Relaxed point defects in Ga2AlN3 (Imm2)

Each is one defect in a periodic cell, named by the atoms that it adds and removes. Nearby atoms may have rearranged, and its site needn't be the most stable one. Unless it was free, the lattice is the bulk crystal's, which may come from another functional.

One interstitial Cl atom (Al12ClGa24N36, charge -1), loosely relaxed in r2SCAN:
73
Lattice="-7.8775 4.7263 -2.2257 -7.8775 -4.7263 -2.2257 -6.302 0 8.9027" pbc="T T T"
N -14.199 0.099 -3.317
Ga -11.037 -1.554 -2.2
Ga -11.022 1.572 -2.199
Al -7.88 4.699 -2.164
Ga -14.162 -0.906 -1.66
N -6.293 -1.683 -1.086
N -9.422 1.533 -1.065
N -9.451 -1.546 -1.047
N -12.57 1.567 -1.004
N -12.477 -1.386 -0.87
Cl -6.264 2.105 -0.555
Al -6.275 -0.065 -0.211
Ga -9.443 -3.153 0.042
Ga -12.585 -3.131 0.005
Al -18.902 0.012 0.037
Al -9.421 0.001 0.03
Al -3.138 0.007 0.012
Ga -9.423 3.162 0.041
Ga -6.276 -3.093 0.075
Al -15.813 0.111 0.182
Al -12.504 0.116 0.188
N -7.801 0.021 1.001
N -4.731 0.026 1.017
N -17.384 0.043 1.137
N -1.579 0 1.098
N -14.16 0.051 1.133
N -11.024 -3.184 1.178
N -7.859 -3.186 1.195
N -10.944 0.043 1.164
N -11.012 3.195 1.186
N -7.964 3.334 1.345
Ga -7.798 -1.536 2.196
Ga -4.695 -1.508 2.246
Ga -7.819 1.595 2.208
Ga -11.017 -1.555 2.295
Ga -14.154 -1.55 2.291
Ga -14.158 1.601 2.329
Ga -11.015 1.582 2.326
N -15.807 -1.581 3.311
N -9.361 -1.57 3.299
N -9.388 1.538 3.349
N -12.591 -1.529 3.447
N -6.26 -1.521 3.397
N -15.796 1.557 3.381
N -6.266 1.559 3.382
N -12.592 1.51 3.481
Al -15.922 -0.046 4.37
Al -9.269 -0.04 4.356
Ga -9.478 3.14 4.43
Ga -12.607 -3.172 4.482
Ga -9.489 -3.104 4.481
Al -18.96 -0.025 4.5
Al -6.238 0.019 4.469
Ga -12.611 3.15 4.507
Al -12.595 -0.014 4.738
N -14.455 -0.19 5.345
N -10.735 -0.184 5.33
N -17.411 0.002 5.536
N -7.784 0 5.506
N -4.703 -0.013 5.538
N -14.188 -3.249 5.612
N -11.041 -3.23 5.62
N -14.195 3.167 5.633
N -11.022 3.166 5.618
Ga -14.277 1.399 6.486
Ga -10.908 1.404 6.477
Ga -14.196 -1.591 6.656
Ga -11.011 -1.572 6.654
Ga -7.879 -1.547 6.693
N -12.591 0.517 6.686
Ga -7.862 1.566 6.679
N -9.445 -1.538 7.849
N -9.456 1.539 7.822

One interstitial Cl atom (Al12ClGa24N36, charge +1), loosely relaxed in r2SCAN:
73
Lattice="-7.8775 4.7263 -2.2257 -7.8775 -4.7263 -2.2257 -6.302 0 8.9027" pbc="T T T"
N -14.17 -0.001 -3.396
Ga -11.161 -1.616 -2.359
Ga -11.115 1.664 -2.355
Ga -14.183 1.567 -2.236
Ga -7.898 1.563 -2.219
N -9.611 -1.581 -1.23
N -9.56 1.635 -1.188
N -12.641 -1.526 -1.085
N -6.257 -1.533 -1.091
N -12.604 1.537 -1.082
N -6.307 1.522 -1.07
Al -10.158 0.095 -0.417
Ga -9.456 -3.153 0.001
Ga -12.557 -3.141 0.028
Al -18.894 0.014 0.027
Al -15.795 -0.018 0.019
Al -12.779 0.004 0.018
Al -6.047 0.014 0.009
Al -3.057 0.016 -0.01
Ga -12.546 3.158 0.029
Ga -9.461 3.174 -0.001
Ga -6.333 3.156 -0.012
Cl -8.367 -0.547 0.363
N -17.339 0 1.078
N -14.264 -0.005 1.101
N -11.221 0.027 1.066
N -4.549 0.007 1.094
N -1.517 0.014 1.062
N -7.888 3.174 1.146
N -10.993 -3.168 1.169
N -7.857 -3.203 1.173
N -10.993 3.199 1.172
N -7.27 0.035 1.513
Ga -17.328 -1.561 2.247
Ga -11.012 -1.548 2.231
Ga -17.325 1.561 2.244
Ga -11.027 1.585 2.243
Ga -14.153 -1.549 2.292
Ga -14.141 1.526 2.312
Ga -7.804 1.68 2.366
Ga -7.742 -1.717 2.461
N -15.753 -1.532 3.391
N -12.571 -1.519 3.398
N -9.421 -1.527 3.374
N -15.752 1.537 3.39
N -12.57 1.529 3.417
N -9.437 1.536 3.37
N -6.216 1.575 3.45
N -6.169 -1.589 3.497
Al -18.922 0.008 4.435
Ga -12.588 -3.148 4.455
Al -22.03 0.003 4.451
Al -15.762 0.004 4.47
Al -12.589 0.002 4.479
Al -9.427 0.007 4.461
Al -6.249 0.009 4.495
Ga -12.594 3.164 4.462
N -17.361 0.022 5.487
N -14.181 0.005 5.515
N -11.013 0.003 5.485
N -7.847 0.007 5.495
N -4.694 0.009 5.538
N -14.169 -3.19 5.592
N -11.02 -3.185 5.592
N -14.169 3.19 5.602
N -11.026 3.19 5.602
Ga -11.021 -1.555 6.628
Ga -11.045 1.555 6.636
Ga -14.188 -1.566 6.655
Ga -7.849 -1.555 6.663
Ga -7.863 1.568 6.668
N -9.452 -1.473 7.757
N -9.473 1.505 7.762

One interstitial Cl atom (Al12ClGa24N36, atomic moments summing to 0.8 μB), loosely relaxed in r2SCAN:
73
Lattice="-7.8775 4.7263 -2.2257 -7.8775 -4.7263 -2.2257 -6.302 0 8.9027" pbc="T T T"
N -14.182 0.11 -3.316
Ga -11.042 -1.56 -2.198
Ga -11.019 1.569 -2.202
Al -7.861 4.698 -2.171
Ga -14.168 -0.844 -1.63
N -6.295 -1.653 -1.103
N -9.438 -1.547 -1.073
N -9.409 1.531 -1.078
N -12.57 1.57 -1.015
N -12.47 -1.38 -0.865
Cl -6.249 2.115 -0.441
Al -6.279 -0.099 -0.089
Ga -9.433 -3.162 0.018
Ga -12.587 -3.132 0.005
Al -18.904 0.009 0.028
Al -9.412 -0.004 0.015
Al -3.139 -0.004 0.011
Ga -9.414 3.168 0.03
Ga -6.277 -3.072 0.064
Al -15.832 0.117 0.18
Al -12.494 0.122 0.187
N -7.826 0.009 1.032
N -4.718 0.01 1.04
N -17.394 0.039 1.147
N -14.166 0.049 1.112
N -1.567 -0.006 1.076
N -11.009 -3.199 1.152
N -7.864 -3.176 1.191
N -10.928 0.044 1.151
N -11.001 3.197 1.173
N -7.977 3.338 1.351
Ga -14.174 -1.571 2.238
Ga -10.995 -1.581 2.241
Ga -7.832 -1.539 2.224
Ga -7.843 1.594 2.22
Ga -4.694 -1.516 2.259
Ga -14.171 1.61 2.289
Ga -10.987 1.598 2.293
N -15.783 -1.577 3.332
N -9.396 -1.573 3.337
N -12.589 -1.579 3.352
N -6.275 -1.52 3.39
N -15.77 1.543 3.393
N -12.587 1.525 3.413
N -9.408 1.536 3.382
N -6.28 1.543 3.366
Al -15.829 -0.05 4.399
Al -9.365 -0.043 4.392
Ga -12.602 -3.185 4.461
Ga -9.48 -3.125 4.501
Al -12.593 -0.054 4.462
Al -18.933 -0.029 4.508
Al -6.275 0.014 4.465
Ga -12.603 3.15 4.48
Ga -9.472 3.149 4.452
N -14.279 -0.159 5.355
N -10.91 -0.157 5.355
N -17.353 -0.005 5.528
N -7.844 -0.011 5.505
N -4.72 -0.02 5.519
N -14.181 -3.253 5.594
N -11.044 -3.238 5.618
N -14.175 3.164 5.622
N -11.035 3.16 5.624
Ga -14.273 1.434 6.496
Ga -10.919 1.433 6.497
Ga -14.187 -1.62 6.651
Ga -11.015 -1.608 6.662
Ga -7.874 -1.556 6.692
Ga -7.869 1.553 6.679
N -12.6 0.673 7.022
N -9.45 -1.542 7.833
N -9.47 1.53 7.818
